Relaxed point defects in Y3AlO6 (Cmc21)

Each is one defect in a periodic cell, named by the atoms that it adds and removes. Nearby atoms may have rearranged, and its site needn't be the most stable one. Unless it was free, the lattice is the bulk crystal's, which may come from another functional.

One interstitial Cl atom (Al8ClO48Y24, charge -1), loosely relaxed in r2SCAN:
81
Lattice="-8.8177 0 5.3545 -8.8177 0 -5.3545 0 -11.0506 0" pbc="T T T"
Al -8.829 -3.485 -4.914
O -8.816 -5.119 -4.239
O -10.162 -2.756 -4.087
O -8.814 -7.874 -3.971
O -7.524 -2.749 -3.98
O -10.092 -10.672 -3.907
O -7.423 -10.948 -3.848
O -11.677 -1.111 -2.836
Y -13.244 -6.665 -2.641
Y -4.425 -6.675 -2.649
Y -9.023 -1.137 -2.626
Y -11.475 -9.892 -2.498
Y -6.126 -9.917 -2.42
Y -10.49 -4.421 -2.394
Y -7.131 -4.363 -2.391
Al -12.939 -2.268 -2.378
Al -8.813 -7.676 -2.221
Al -4.42 -2.148 -2.194
O -8.821 -6.016 -1.557
O -4.443 -0.52 -1.482
O -14.429 -2.85 -1.442
O -5.782 -2.917 -1.366
O -3.064 -2.926 -1.365
O -4.448 -8.679 -1.296
O -13.268 -8.584 -1.269
O -10.167 -8.392 -1.343
O -7.473 -8.415 -1.33
O -8.855 -3.166 -1.278
O -11.826 -5.746 -1.186
O -5.844 -5.719 -1.189
O -3.002 -5.734 -1.19
O -14.661 -5.649 -1.186
O -11.83 -3.047 -1.184
Cl -13.413 -0.232 -1.236
O -7.451 -0.192 -1.192
O -10.202 -0.091 -1.049
Y -17.6 -9.876 0.003
Y -8.821 -9.883 0.038
Y -13.218 -4.383 0.032
Y -4.418 -4.402 -0.003
Y -15.952 -6.661 0.267
Y -10.546 -6.716 0.265
Y -7.168 -6.653 0.26
Y -1.725 -6.723 0.275
Y -15.128 -1.331 0.336
Y -6.129 -1.163 0.259
Al -4.484 -8.877 0.447
Y -11.446 -1.22 0.369
Y -2.725 -1.199 0.381
Al -13.24 -8.869 0.491
Al -8.832 -3.381 0.468
O -4.599 -10.499 1.131
O -8.816 -5.035 1.106
O -13.185 -10.444 1.338
O -3.122 -8.154 1.317
O -14.619 -8.139 1.338
O -5.816 -8.086 1.317
O -7.508 -2.605 1.332
O -4.563 -2.543 1.268
O -11.889 -8.108 1.36
O -8.838 -7.871 1.4
O -10.16 -2.656 1.396
O -13.268 -2.314 1.396
O -7.462 -10.869 1.497
O -5.837 -5.357 1.475
O -3.002 -5.362 1.503
O -14.65 -5.343 1.505
O -11.809 -5.337 1.499
O -10.235 -10.883 1.563
Y -8.84 -1.134 2.749
Y -6.273 -9.703 2.847
Y -7.032 -4.254 2.901
Y -11.568 -9.902 2.994
Y -10.505 -4.381 2.964
Al -8.892 -7.614 3.139
O -8.9 -5.982 3.807
O -10.195 -8.409 4.024
O -7.517 -8.323 4
O -8.74 -3.174 4.065
O -10.25 -0.182 4.214
O -7.429 -0.158 4.163

One interstitial Cl atom (Al8ClO48Y24, charge +1), loosely relaxed in r2SCAN:
81
Lattice="-8.8177 0 5.3545 -8.8177 0 -5.3545 0 -11.0506 0" pbc="T T T"
Y -8.79 -9.918 -5.338
Al -8.943 -3.461 -4.857
O -8.915 -5.108 -4.225
O -8.818 -7.92 -3.964
O -10.257 -2.659 -4.011
O -7.397 -10.969 -3.881
O -10.219 -10.876 -3.887
O -7.625 -2.768 -3.895
Y -13.226 -6.661 -2.672
Y -4.406 -6.632 -2.634
Y -8.867 -1.164 -2.641
Y -11.463 -9.809 -2.483
Y -6.129 -9.874 -2.437
Y -10.518 -4.401 -2.429
Y -7.14 -4.393 -2.355
Al -13.225 -2.269 -2.372
Al -4.409 -2.159 -2.274
Al -8.803 -7.675 -2.219
O -13.226 -0.475 -2.18
O -4.408 -0.512 -1.625
O -8.809 -6.024 -1.549
O -4.408 -8.655 -1.366
O -14.553 -2.903 -1.406
O -11.898 -2.903 -1.405
O -5.764 -2.904 -1.394
O -3.052 -2.902 -1.395
O -13.224 -8.543 -1.33
O -10.156 -8.413 -1.339
O -7.47 -8.429 -1.337
O -14.639 -5.697 -1.181
O -11.809 -5.696 -1.182
O -5.824 -5.714 -1.175
O -2.992 -5.714 -1.175
O -8.881 -3.164 -1.221
O -10.263 -0.204 -1.206
O -7.44 -0.168 -1.209
Cl -13.225 -11.022 -0.41
Y -8.844 -9.917 0.018
Y -13.226 -4.405 0.023
Y -4.407 -4.383 0.01
Y -6.089 -1.154 0.204
Y -2.726 -1.154 0.206
Y -15.974 -6.656 0.262
Y -10.475 -6.657 0.264
Y -7.099 -6.736 0.266
Y -1.717 -6.735 0.264
Y -15.244 -1.512 0.264
Y -11.209 -1.512 0.263
Al -4.406 -8.898 0.377
Al -13.225 -8.652 0.44
Al -8.69 -3.46 0.498
O -4.406 -10.573 0.889
O -8.719 -5.107 1.13
O -13.224 -10.27 1.321
O -5.742 -8.174 1.304
O -3.072 -8.172 1.305
O -14.604 -8.041 1.33
O -11.846 -8.042 1.33
O -7.377 -2.659 1.346
O -4.408 -2.429 1.254
O -13.226 -2.336 1.317
O -8.815 -7.921 1.391
O -10.237 -10.97 1.474
O -7.412 -10.876 1.467
O -5.811 -5.371 1.486
O -3.004 -5.371 1.488
O -14.666 -5.289 1.492
O -11.784 -5.288 1.49
O -10.009 -2.767 1.461
Y -8.766 -1.162 2.716
Y -11.503 -9.871 2.92
Y -6.169 -9.808 2.873
Y -7.113 -4.405 2.928
Y -10.495 -4.394 3.001
Al -8.829 -7.675 3.136
O -8.823 -6.023 3.805
O -10.162 -8.428 4.018
O -7.477 -8.412 4.016
O -8.752 -3.164 4.133
O -10.194 -0.169 4.146
O -7.369 -0.203 4.149

One interstitial Cl atom (Al8ClO48Y24, charge +3), loosely relaxed in r2SCAN:
81
Lattice="-8.8177 0 5.3545 -8.8177 0 -5.3545 0 -11.0506 0" pbc="T T T"
Al -8.733 -3.414 -4.966
O -7.182 -2.813 -4.276
O -8.77 -5.04 -4.215
O -10.103 -2.678 -4.138
O -8.833 -7.957 -3.972
O -10.369 -10.91 -3.848
O -7.5 -0.151 -3.757
Y -13.246 -6.629 -2.655
Cl -6.988 -1.378 -2.692
Y -10.455 -4.465 -2.467
Y -11.614 -9.761 -2.439
Y -6.025 -9.723 -2.441
Y -7.135 -4.49 -2.442
Y -9.563 -1.368 -2.441
Al -13.042 -2.099 -2.324
Al -4.36 -2.135 -2.283
Al -8.837 -7.704 -2.226
O -8.775 -6.05 -1.571
O -11.476 -2.552 -1.629
O -13.255 -0.469 -1.628
O -4.341 -0.492 -1.58
O -5.822 -2.814 -1.453
O -14.318 -2.928 -1.428
O -3.078 -2.928 -1.383
O -4.448 -8.672 -1.311
O -13.293 -8.648 -1.318
O -7.522 -8.525 -1.334
O -10.232 -8.33 -1.343
O -8.784 -3.238 -1.3
O -7.291 -0.359 -1.342
O -14.669 -5.691 -1.188
O -5.812 -5.697 -1.189
O -2.978 -5.709 -1.196
O -11.836 -5.575 -1.191
O -10.335 -11.018 -1.082
Y -0.098 -9.908 0.003
Y -4.365 -4.409 0.014
Y -14.772 -1.19 -0.009
Y -8.941 -9.758 0.122
Y -13.295 -4.412 0.091
Y -2.702 -1.194 0.142
Y -15.965 -6.724 0.223
Y -1.706 -6.709 0.247
Y -10.548 -6.649 0.25
Y -7.13 -6.656 0.277
Y -11.518 -1.133 0.341
Al -13.245 -8.901 0.422
Y -6.015 -1.164 0.375
Al -4.463 -8.872 0.45
Al -8.773 -3.385 0.46
O -13.298 -10.561 1.08
O -4.501 -10.523 1.098
O -8.783 -5.026 1.14
O -14.623 -8.216 1.328
O -11.904 -8.162 1.318
O -5.803 -8.116 1.328
O -3.102 -8.139 1.31
O -10.121 -2.599 1.31
O -7.42 -2.612 1.331
O -13.165 -2.363 1.323
O -4.342 -2.36 1.296
O -7.437 -10.85 1.376
O -8.875 -7.859 1.389
O -10.249 -10.853 1.534
O -14.622 -5.446 1.49
O -2.988 -5.36 1.471
O -11.806 -5.335 1.496
O -5.804 -5.332 1.469
Y -13.18 -6.653 2.703
Y -8.814 -1.144 2.675
Y -6.168 -9.794 2.892
Y -10.477 -4.369 2.931
Y -7.06 -4.321 2.917
Y -11.529 -9.858 2.954
Al -8.862 -7.651 3.141
O -8.86 -6.021 3.831
O -10.193 -8.436 4.036
O -7.531 -8.423 4.013
O -8.755 -3.151 4.003
O -10.208 -0.155 4.148
O -7.417 -0.12 4.181

One interstitial Cl atom (Al8ClO48Y24, atomic moments summing to 0.9 μB), loosely relaxed in r2SCAN:
81
Lattice="-8.8177 0 5.3545 -8.8177 0 -5.3545 0 -11.0506 0" pbc="T T T"
Al -8.87 -3.454 -4.882
O -8.845 -5.092 -4.218
O -8.821 -7.881 -3.962
O -10.195 -2.701 -4.02
O -7.551 -2.723 -3.955
O -7.395 -10.933 -3.851
O -10.089 -10.768 -3.897
O -11.841 -1.048 -2.908
Y -13.244 -6.654 -2.638
Y -4.42 -6.672 -2.647
Y -8.872 -1.144 -2.626
Y -11.453 -9.836 -2.511
Y -6.1 -9.897 -2.422
Y -10.482 -4.43 -2.382
Y -7.131 -4.374 -2.379
Al -13.034 -2.331 -2.354
Al -8.801 -7.679 -2.212
Al -4.434 -2.15 -2.2
O -8.822 -6.025 -1.543
O -4.433 -0.522 -1.485
O -14.477 -2.888 -1.417
O -5.789 -2.913 -1.359
O -3.071 -2.918 -1.362
O -4.428 -8.683 -1.297
O -13.252 -8.6 -1.281
O -10.15 -8.417 -1.333
O -7.463 -8.421 -1.325
O -8.838 -3.174 -1.27
O -14.663 -5.669 -1.177
O -11.821 -5.735 -1.177
O -5.842 -5.723 -1.185
O -3.006 -5.721 -1.183
O -11.837 -3.003 -1.228
Cl -13.417 -0.251 -1.248
O -7.437 -0.178 -1.188
O -10.251 -0.185 -1.134
Y -17.609 -9.874 0.01
Y -8.837 -9.902 0.018
Y -13.224 -4.398 0.039
Y -4.43 -4.409 0.003
Y -15.953 -6.668 0.28
Y -10.533 -6.706 0.276
Y -7.158 -6.668 0.267
Y -1.718 -6.704 0.274
Y -15.135 -1.336 0.328
Y -6.129 -1.163 0.264
Y -2.699 -1.203 0.266
Al -4.455 -8.88 0.446
Y -11.458 -1.233 0.39
Al -13.23 -8.862 0.481
Al -8.821 -3.386 0.476
O -4.543 -10.508 1.145
O -8.812 -5.038 1.122
O -13.176 -10.443 1.317
O -3.096 -8.15 1.317
O -14.606 -8.133 1.338
O -5.788 -8.095 1.314
O -4.556 -2.518 1.275
O -11.879 -8.105 1.354
O -8.828 -7.887 1.403
O -10.157 -2.661 1.397
O -7.499 -2.61 1.351
O -13.278 -2.324 1.391
O -10.224 -10.882 1.52
O -7.448 -10.857 1.484
O -5.843 -5.352 1.488
O -14.653 -5.336 1.507
O -11.809 -5.336 1.501
O -3.006 -5.348 1.508
Y -8.822 -1.131 2.732
Y -6.279 -9.687 2.853
Y -7.088 -4.307 2.922
Y -11.55 -9.873 2.96
Y -10.512 -4.376 2.965
Al -8.886 -7.612 3.143
O -8.887 -5.973 3.809
O -10.194 -8.397 4.028
O -7.518 -8.323 4.015
O -8.777 -3.153 4.097
O -10.24 -0.158 4.178
O -7.433 -0.15 4.165

One interstitial Cl atom (Al8ClO48Y24, charge +2, atomic moments summing to 0.9 μB), loosely relaxed in r2SCAN:
81
Lattice="-8.8177 0 5.3545 -8.8177 0 -5.3545 0 -11.0506 0" pbc="T T T"
Al -8.76 -3.419 -4.975
O -8.768 -5.024 -4.203
O -7.197 -10.584 -4.102
O -10.082 -2.664 -4.102
O -8.839 -7.908 -3.98
O -10.298 -10.922 -3.807
Cl -7.186 -1.534 -2.904
Y -4.369 -6.676 -2.648
Y -13.242 -6.624 -2.641
Y -10.453 -4.469 -2.466
Y -11.611 -9.75 -2.442
Y -6.058 -9.805 -2.386
Y -7.097 -4.47 -2.375
Al -13.09 -2.087 -2.314
Y -9.627 -1.372 -2.323
Al -8.82 -7.694 -2.231
Al -4.394 -2.186 -2.23
O -8.764 -6.046 -1.558
O -11.531 -2.557 -1.597
O -4.436 -0.53 -1.553
O -13.29 -0.448 -1.632
O -10.227 -8.316 -1.363
O -14.345 -2.922 -1.408
O -3.012 -2.889 -1.375
O -7.46 -0.394 -1.431
O -4.412 -8.681 -1.31
O -13.292 -8.65 -1.307
O -7.52 -8.512 -1.319
O -8.815 -3.279 -1.267
O -5.679 -3.003 -1.297
O -5.818 -5.773 -1.179
O -14.666 -5.694 -1.166
O -2.981 -5.697 -1.195
O -11.831 -5.575 -1.18
O -10.428 -10.979 -1.032
Y -0.088 -9.902 -0.015
Y -4.384 -4.419 0.016
Y -14.775 -1.072 0.016
Y -8.931 -9.788 0.086
Y -13.298 -4.391 0.096
Y -1.698 -6.702 0.241
Y -2.708 -1.189 0.181
Y -15.943 -6.745 0.25
Y -7.131 -6.682 0.291
Y -10.535 -6.643 0.256
Y -6.067 -1.211 0.264
Al -13.217 -8.9 0.438
Al -4.435 -8.875 0.44
Y -11.552 -1.124 0.403
Al -8.794 -3.417 0.482
O -15.984 -2.806 0.982
O -13.163 -10.555 1.099
O -4.465 -10.527 1.085
O -8.801 -5.051 1.163
O -7.418 -10.863 1.316
O -11.869 -8.144 1.31
O -5.776 -8.127 1.326
O -3.085 -8.136 1.31
O -10.143 -2.621 1.309
O -7.442 -2.635 1.332
O -4.365 -2.347 1.308
O -14.569 -8.199 1.36
O -8.859 -7.875 1.388
O -13.205 -2.365 1.364
O -14.628 -5.422 1.508
O -2.977 -5.376 1.485
O -11.815 -5.334 1.496
O -5.81 -5.345 1.487
O -10.217 -10.865 1.551
Y -8.815 -1.15 2.661
Y -6.169 -9.83 2.849
Y -11.532 -9.853 2.94
Y -10.487 -4.373 2.938
Y -7.054 -4.326 2.937
Al -8.852 -7.65 3.139
O -8.844 -6.025 3.845
O -10.199 -8.415 4.012
O -7.516 -8.43 3.998
O -8.769 -3.169 3.998
O -7.431 -0.166 4.075
O -10.24 -0.158 4.16
